Relaxed crystal structures

SiO2 (P43212), relaxed in PBEsol:
{"group": "P4_32_12", "cell": {"a": 7.509, "c": 9.185}, "sites": [["Si", "8b", 0.3375, 0.1273, 0.2213], ["Si", "4a", 0.4267, 0.4267, 0], ["O", "8b", 0.4691, 0.114, 0.3593], ["O", "8b", 0.1357, 0.1085, 0.2802], ["O", "8b", 0.36, 0.3198, 0.1433]]}
